Relaxed surfaces of LaLiPt2O4 (P42/mmc)

Miller indices refer to the conventional cell with roughly a = 5.9 Å, c = 5.7 Å. A slab's termination, or an adsorbate's site, needn't be the most stable one. Unless it was free, the lattice is the bulk crystal's, which may come from another functional.

A (100) slab (8 La, 8 Li, 32 O and 16 Pt atoms), relaxed in r2SCAN:
64
Lattice="8.2054 0 0 0.4309 8.1941 0 0 0 27.545" pbc="T T F"
La 6.477 6.146 8.096
Li 0.366 0.347 8.685
Li 3.952 3.75 8.685
O 6.34 4.118 9.19
O 4.445 6.115 9.19
O 8.509 6.176 9.19
O 6.614 8.173 9.19
Pt 4.072 0.032 9.292
Pt 0.246 4.065 9.292
O 2.069 0.025 9.392
O 4.185 2.032 9.392
O 0.133 2.065 9.392
O 2.249 4.072 9.392
La 6.262 2.049 10.699
La 2.374 6.146 10.699
Pt 5.408 5.131 10.757
Pt 7.546 7.16 10.757
Pt 1.148 1.09 10.884
Pt 3.17 3.007 10.884
O 6.185 0.015 12.255
O 6.338 4.082 12.255
Pt 8.407 4.112 12.252
O 4.409 6.115 12.255
O 0.34 6.176 12.255
Pt 4.548 8.179 12.252
O 4.242 2.035 12.357
O 8.282 2.062 12.357
O 2.255 4.129 12.357
O 2.494 8.162 12.357
La 6.477 6.146 13.732
Li 7.216 1.043 13.773
La 2.159 2.049 13.813
Li 5.308 3.054 13.773
Li 3.329 5.14 13.772
Li 1.42 7.151 13.772
O 6.142 0.032 15.188
O 6.381 4.065 15.188
O 0.354 6.132 15.188
O 4.395 6.159 15.188
Pt 4.089 0.015 15.293
O 8.296 2.018 15.29
O 4.227 2.079 15.29
Pt 0.23 4.082 15.293
O 2.298 4.112 15.29
O 2.451 8.179 15.29
Pt 5.467 5.187 16.661
Pt 7.488 7.104 16.661
Pt 1.09 1.034 16.787
La 6.262 2.049 16.846
Pt 3.228 3.063 16.787
La 2.374 6.146 16.846
O 6.387 4.122 18.153
O 8.503 6.129 18.153
O 4.452 6.162 18.153
O 6.567 8.169 18.153
Pt 8.39 4.13 18.253
Pt 4.564 8.162 18.253
O 2.022 0.021 18.355
O 0.127 2.018 18.355
O 4.191 2.079 18.355
O 2.296 4.076 18.355
Li 4.684 4.444 18.86
Li 8.271 7.847 18.86
La 2.159 2.049 19.449

A (100) slab (4 La, 4 Li, 16 O and 8 Pt atoms), relaxed in r2SCAN with the first 16 atoms held:
32
Lattice="5.6477 0 0 0 5.9525 0 0 0 26.0781" pbc="T T F"
La 2.824 0 10.796
Pt 0 1.515 10.796
Pt 0 4.437 10.796
O 1.412 1.467 12.306
O 4.236 1.467 12.306
Pt 2.824 2.976 12.257
O 1.412 4.486 12.306
O 4.236 4.486 12.306
Li 1.412 0 13.772
Li 4.236 0 13.772
La 0 2.976 13.772
O 1.412 1.467 15.239
O 4.236 1.467 15.239
O 1.412 4.486 15.239
O 4.236 4.486 15.239
Pt 2.824 2.976 15.287
Li 1.387 0 8.046
Li 4.261 0 8.046
La 0 2.976 7.986
O 1.398 1.466 9.213
O 4.25 1.466 9.213
Pt 2.824 2.976 9.238
O 1.398 4.486 9.213
O 4.25 4.486 9.213
Pt 0 1.587 16.761
Pt 0 4.365 16.761
La 2.824 0 16.941
O 1.439 1.574 18.095
O 4.208 1.574 18.095
Pt 2.824 2.976 18.11
O 1.439 4.379 18.095
O 4.208 4.379 18.095

A (211) slab (10 La, 10 Li, 40 O and 20 Pt atoms), relaxed in r2SCAN with the first 24 atoms held:
80
Lattice="8.2054 0 0 0.4309 10.1279 0 0 0 27.7313" pbc="T T F"
Pt 7.537 4.037 12.049
Li 5.721 9.116 12.06
O 0.523 7.413 12.636
O 0.339 2.348 12.687
O 4.41 2.324 12.67
O 4.657 7.437 12.653
Li 3.346 0.645 13.264
Pt 1.53 5.724 13.275
Pt 4.534 4.021 13.844
O 6.785 9.07 13.84
La 6.477 1.474 13.866
O 2.467 3.981 13.874
O 6.6 4.005 13.891
La 6.693 6.538 13.866
Pt 0.646 9.054 13.887
O 2.713 9.094 13.857
Li 1.403 2.302 14.468
Pt 3.65 7.351 14.457
O 4.41 0.6 15.044
O 0.339 0.623 15.061
O 0.523 5.639 15.078
O 4.657 5.662 15.095
Li 7.664 3.96 15.672
Pt 5.848 9.039 15.682
O 0.464 0.748 7.974
O 4.393 5.622 8.242
Pt 2.178 9.483 8.3
Li 3.771 3.697 8.516
O 2.696 7.708 8.999
O 6.506 2.347 9.111
O 2.422 2.512 9.069
La 6.471 5.034 9.061
O 6.76 7.383 9.098
Pt 4.69 7.486 9.092
La 6.963 9.865 9.08
Pt 0.376 2.332 9.153
Li 2.734 5.889 9.301
Pt 3.518 0.824 9.503
O 4.855 9.228 10.183
O 0.313 4.082 10.25
O 4.53 4.055 10.335
O 8.532 9.068 10.563
Li 7.755 7.343 10.834
Pt 5.466 2.351 10.883
La 2.57 8.444 11.344
La 2.361 3.141 11.431
O 6.314 0.616 11.468
O 6.611 5.742 11.462
O 2.533 5.775 11.46
Pt 0.151 0.654 11.598
Pt 4.566 5.712 11.56
O 2.146 0.705 11.819
O 2.603 2.243 15.913
Pt 4.598 2.293 16.134
Pt 0.614 7.363 16.172
O 6.641 2.331 16.264
O 2.647 7.3 16.271
O 6.775 7.333 16.269
La 2.819 9.934 16.301
La 2.609 4.632 16.387
Pt 7.488 0.596 16.848
Li 5.63 5.732 16.898
O 4.854 4.007 17.168
O 0.65 9.021 17.396
O 0.325 3.847 17.549
O 4.866 8.993 17.481
Pt 1.231 2.124 18.228
Li 2.446 7.186 18.43
Pt 4.373 0.615 18.578
O 6.448 0.6 18.62
Pt 0.49 5.589 18.639
O 6.625 5.692 18.633
O 2.326 0.436 18.662
La 6.422 3.211 18.651
O 2.484 5.367 18.732
La 6.914 8.041 18.67
Li 1.409 9.378 19.215
Pt 3.001 3.593 19.431
O 0.787 7.454 19.49
O 4.285 2.199 19.757
